Relaxed surfaces of Pt3W (P-3m1)

Miller indices refer to the conventional cell with roughly a = 2.8 Å, c = 36.0 Å. A slab's termination, or an adsorbate's site, needn't be the most stable one. Unless it was free, the lattice is the bulk crystal's, which may come from another functional.

A (0001) slab (12 Pt and 4 W atoms), relaxed in RPBE:
16
Lattice="2.8432 0 0 -1.4216 2.4623 0 0 0 48.9134" pbc="T T F"
Pt 0 1.642 7.371
Pt 0 0 9.76
W 1.422 0.821 11.913
Pt 0 0 14.087
Pt 0 1.642 16.476
Pt 1.422 0.821 18.871
W 0 0 21.034
Pt 1.422 0.821 23.23
Pt 0 1.642 25.684
W 0 0 27.88
Pt 0 1.642 30.043
Pt 1.422 0.821 32.437
Pt 0 0 34.826
W 0 1.642 37
Pt 0 0 39.153
Pt 1.422 0.821 41.542

A (0001) slab with H added as an adsorbate (1 H, 48 Pt and 16 W atoms), relaxed in RPBE with the first 56 atoms held:
65
Lattice="5.6865 0 0 -2.8432 4.9246 0 0 0 48.9134" pbc="T T F"
Pt 0 1.642 6.121
Pt 2.843 1.642 6.121
Pt -1.422 4.104 6.121
Pt 1.422 4.104 6.121
Pt 0 0 8.51
Pt 2.843 0 8.51
Pt -1.422 2.462 8.51
Pt 1.422 2.462 8.51
W 1.422 0.821 10.663
W 4.265 0.821 10.663
W 0 3.283 10.663
W 2.843 3.283 10.663
Pt 0 0 12.837
Pt 2.843 0 12.837
Pt -1.422 2.462 12.837
Pt 1.422 2.462 12.837
Pt 0 1.642 15.226
Pt 2.843 1.642 15.226
Pt -1.422 4.104 15.226
Pt 1.422 4.104 15.226
Pt 1.422 0.821 17.621
Pt 4.265 0.821 17.621
Pt 0 3.283 17.621
Pt 2.843 3.283 17.621
W 0 0 19.784
W 2.843 0 19.784
W -1.422 2.462 19.784
W 1.422 2.462 19.784
Pt 1.422 0.821 21.98
Pt 4.265 0.821 21.98
Pt 0 3.283 21.98
Pt 2.843 3.283 21.98
Pt 0 1.642 24.434
Pt 2.843 1.642 24.434
Pt -1.422 4.104 24.434
Pt 1.422 4.104 24.434
W 0 0 26.63
W 2.843 0 26.63
W -1.422 2.462 26.63
W 1.422 2.462 26.63
Pt 0 1.642 28.793
Pt 2.843 1.642 28.793
Pt -1.422 4.104 28.793
Pt 1.422 4.104 28.793
Pt 1.422 0.821 31.187
Pt 4.265 0.821 31.187
Pt 0 3.283 31.187
Pt 2.843 3.283 31.187
Pt 0 0 33.576
Pt 2.843 0 33.576
Pt -1.422 2.462 33.576
Pt 1.422 2.462 33.576
W 0 1.642 35.75
W 2.843 1.642 35.75
W -1.422 4.104 35.75
W 1.422 4.104 35.75
Pt 2.846 0.002 37.903
Pt 5.684 0.002 37.903
Pt 1.422 2.462 37.905
Pt 4.265 2.459 37.903
Pt 4.265 0.821 40.292
Pt 1.422 0.867 40.33
Pt 0.04 3.26 40.33
Pt 2.803 3.26 40.33
H -1.422 4.104 41.115

A (0001) slab with H added as an adsorbate (1 H, 48 Pt and 16 W atoms), relaxed in RPBE with the first 56 atoms held:
65
Lattice="5.6865 0 0 -2.8432 4.9246 0 0 0 48.9134" pbc="T T F"
Pt 0 1.642 6.121
Pt 2.843 1.642 6.121
Pt -1.422 4.104 6.121
Pt 1.422 4.104 6.121
Pt 0 0 8.51
Pt 2.843 0 8.51
Pt -1.422 2.462 8.51
Pt 1.422 2.462 8.51
W 1.422 0.821 10.663
W 4.265 0.821 10.663
W 0 3.283 10.663
W 2.843 3.283 10.663
Pt 0 0 12.837
Pt 2.843 0 12.837
Pt -1.422 2.462 12.837
Pt 1.422 2.462 12.837
Pt 0 1.642 15.226
Pt 2.843 1.642 15.226
Pt -1.422 4.104 15.226
Pt 1.422 4.104 15.226
Pt 1.422 0.821 17.621
Pt 4.265 0.821 17.621
Pt 0 3.283 17.621
Pt 2.843 3.283 17.621
W 0 0 19.784
W 2.843 0 19.784
W -1.422 2.462 19.784
W 1.422 2.462 19.784
Pt 1.422 0.821 21.98
Pt 4.265 0.821 21.98
Pt 0 3.283 21.98
Pt 2.843 3.283 21.98
Pt 0 1.642 24.434
Pt 2.843 1.642 24.434
Pt -1.422 4.104 24.434
Pt 1.422 4.104 24.434
W 0 0 26.63
W 2.843 0 26.63
W -1.422 2.462 26.63
W 1.422 2.462 26.63
Pt 0 1.642 28.793
Pt 2.843 1.642 28.793
Pt -1.422 4.104 28.793
Pt 1.422 4.104 28.793
Pt 1.422 0.821 31.187
Pt 4.265 0.821 31.187
Pt 0 3.283 31.187
Pt 2.843 3.283 31.187
Pt 0 0 33.576
Pt 2.843 0 33.576
Pt -1.422 2.462 33.576
Pt 1.422 2.462 33.576
W 0 1.642 35.75
W 2.843 1.642 35.75
W -1.422 4.104 35.75
W 1.422 4.104 35.75
Pt 0 0 37.904
Pt -1.414 2.467 37.901
Pt 1.414 2.467 37.901
Pt 0 4.916 37.901
Pt 1.458 0.842 40.334
Pt 4.229 0.842 40.334
Pt 2.843 3.242 40.334
Pt 0 3.283 40.281
H 0 0 41.13

A (0001) slab with H added as an adsorbate (1 H, 48 Pt and 16 W atoms), relaxed in RPBE with the first 56 atoms held:
65
Lattice="5.6865 0 0 -2.8432 4.9246 0 0 0 48.9134" pbc="T T F"
Pt 0 1.642 6.121
Pt 2.843 1.642 6.121
Pt -1.422 4.104 6.121
Pt 1.422 4.104 6.121
Pt 0 0 8.51
Pt 2.843 0 8.51
Pt -1.422 2.462 8.51
Pt 1.422 2.462 8.51
W 1.422 0.821 10.663
W 4.265 0.821 10.663
W 0 3.283 10.663
W 2.843 3.283 10.663
Pt 0 0 12.837
Pt 2.843 0 12.837
Pt -1.422 2.462 12.837
Pt 1.422 2.462 12.837
Pt 0 1.642 15.226
Pt 2.843 1.642 15.226
Pt -1.422 4.104 15.226
Pt 1.422 4.104 15.226
Pt 1.422 0.821 17.621
Pt 4.265 0.821 17.621
Pt 0 3.283 17.621
Pt 2.843 3.283 17.621
W 0 0 19.784
W 2.843 0 19.784
W -1.422 2.462 19.784
W 1.422 2.462 19.784
Pt 1.422 0.821 21.98
Pt 4.265 0.821 21.98
Pt 0 3.283 21.98
Pt 2.843 3.283 21.98
Pt 0 1.642 24.434
Pt 2.843 1.642 24.434
Pt -1.422 4.104 24.434
Pt 1.422 4.104 24.434
W 0 0 26.63
W 2.843 0 26.63
W -1.422 2.462 26.63
W 1.422 2.462 26.63
Pt 0 1.642 28.793
Pt 2.843 1.642 28.793
Pt -1.422 4.104 28.793
Pt 1.422 4.104 28.793
Pt 1.422 0.821 31.187
Pt 4.265 0.821 31.187
Pt 0 3.283 31.187
Pt 2.843 3.283 31.187
Pt 0 0 33.576
Pt 2.843 0 33.576
Pt -1.422 2.462 33.576
Pt 1.422 2.462 33.576
W 0 1.642 35.75
W 2.843 1.642 35.75
W -1.422 4.104 35.75
W 1.422 4.104 35.75
Pt -1.422 2.463 37.902
Pt 1.422 2.475 37.916
Pt 0.011 4.918 37.916
Pt 2.832 4.918 37.916
Pt 4.265 0.82 40.298
Pt -0.001 3.28 40.298
Pt 2.844 3.28 40.298
Pt 1.422 0.819 40.377
H 1.422 0.816 41.928

A (0001) slab with OH added as an adsorbate (1 H, 1 O, 48 Pt and 16 W atoms), relaxed in RPBE with the first 56 atoms held:
66
Lattice="5.6865 0 0 -2.8432 4.9246 0 0 0 48.9134" pbc="T T F"
Pt 0 1.642 6.121
Pt 2.843 1.642 6.121
Pt -1.422 4.104 6.121
Pt 1.422 4.104 6.121
Pt 0 0 8.51
Pt 2.843 0 8.51
Pt -1.422 2.462 8.51
Pt 1.422 2.462 8.51
W 1.422 0.821 10.663
W 4.265 0.821 10.663
W 0 3.283 10.663
W 2.843 3.283 10.663
Pt 0 0 12.837
Pt 2.843 0 12.837
Pt -1.422 2.462 12.837
Pt 1.422 2.462 12.837
Pt 0 1.642 15.226
Pt 2.843 1.642 15.226
Pt -1.422 4.104 15.226
Pt 1.422 4.104 15.226
Pt 1.422 0.821 17.621
Pt 4.265 0.821 17.621
Pt 0 3.283 17.621
Pt 2.843 3.283 17.621
W 0 0 19.784
W 2.843 0 19.784
W -1.422 2.462 19.784
W 1.422 2.462 19.784
Pt 1.422 0.821 21.98
Pt 4.265 0.821 21.98
Pt 0 3.283 21.98
Pt 2.843 3.283 21.98
Pt 0 1.642 24.434
Pt 2.843 1.642 24.434
Pt -1.422 4.104 24.434
Pt 1.422 4.104 24.434
W 0 0 26.63
W 2.843 0 26.63
W -1.422 2.462 26.63
W 1.422 2.462 26.63
Pt 0 1.642 28.793
Pt 2.843 1.642 28.793
Pt -1.422 4.104 28.793
Pt 1.422 4.104 28.793
Pt 1.422 0.821 31.187
Pt 4.265 0.821 31.187
Pt 0 3.283 31.187
Pt 2.843 3.283 31.187
Pt 0 0 33.576
Pt 2.843 0 33.576
Pt -1.422 2.462 33.576
Pt 1.422 2.462 33.576
W 0 1.642 35.75
W 2.843 1.642 35.75
W -1.422 4.104 35.75
W 1.422 4.104 35.75
Pt 0 0 37.909
Pt 2.843 0.046 37.949
Pt -1.418 2.477 37.887
Pt 1.418 2.477 37.887
Pt 0 2.936 40.26
Pt 2.843 2.871 40.265
Pt 1.47 0.418 40.389
Pt 4.217 0.418 40.389
O 0 0.435 42.032
H 0 1.358 42.356

A (0001) slab with OH added as an adsorbate (1 H, 1 O, 48 Pt and 16 W atoms), relaxed in RPBE with the first 56 atoms held:
66
Lattice="5.6865 0 0 -2.8432 4.9246 0 0 0 48.9134" pbc="T T F"
Pt 0 1.642 6.121
Pt 2.843 1.642 6.121
Pt -1.422 4.104 6.121
Pt 1.422 4.104 6.121
Pt 0 0 8.51
Pt 2.843 0 8.51
Pt -1.422 2.462 8.51
Pt 1.422 2.462 8.51
W 1.422 0.821 10.663
W 4.265 0.821 10.663
W 0 3.283 10.663
W 2.843 3.283 10.663
Pt 0 0 12.837
Pt 2.843 0 12.837
Pt -1.422 2.462 12.837
Pt 1.422 2.462 12.837
Pt 0 1.642 15.226
Pt 2.843 1.642 15.226
Pt -1.422 4.104 15.226
Pt 1.422 4.104 15.226
Pt 1.422 0.821 17.621
Pt 4.265 0.821 17.621
Pt 0 3.283 17.621
Pt 2.843 3.283 17.621
W 0 0 19.784
W 2.843 0 19.784
W -1.422 2.462 19.784
W 1.422 2.462 19.784
Pt 1.422 0.821 21.98
Pt 4.265 0.821 21.98
Pt 0 3.283 21.98
Pt 2.843 3.283 21.98
Pt 0 1.642 24.434
Pt 2.843 1.642 24.434
Pt -1.422 4.104 24.434
Pt 1.422 4.104 24.434
W 0 0 26.63
W 2.843 0 26.63
W -1.422 2.462 26.63
W 1.422 2.462 26.63
Pt 0 1.642 28.793
Pt 2.843 1.642 28.793
Pt -1.422 4.104 28.793
Pt 1.422 4.104 28.793
Pt 1.422 0.821 31.187
Pt 4.265 0.821 31.187
Pt 0 3.283 31.187
Pt 2.843 3.283 31.187
Pt 0 0 33.576
Pt 2.843 0 33.576
Pt -1.422 2.462 33.576
Pt 1.422 2.462 33.576
W 0 1.642 35.75
W 2.843 1.642 35.75
W -1.422 4.104 35.75
W 1.422 4.104 35.75
Pt 0 0.007 37.91
Pt 2.843 0.002 37.893
Pt -1.424 2.468 37.92
Pt 1.424 2.468 37.921
Pt 1.42 0.779 40.269
Pt 4.26 0.78 40.27
Pt -0.004 3.246 40.273
Pt 2.838 3.24 40.391
O 2.845 3.204 42.4
H 2.801 4.133 42.696
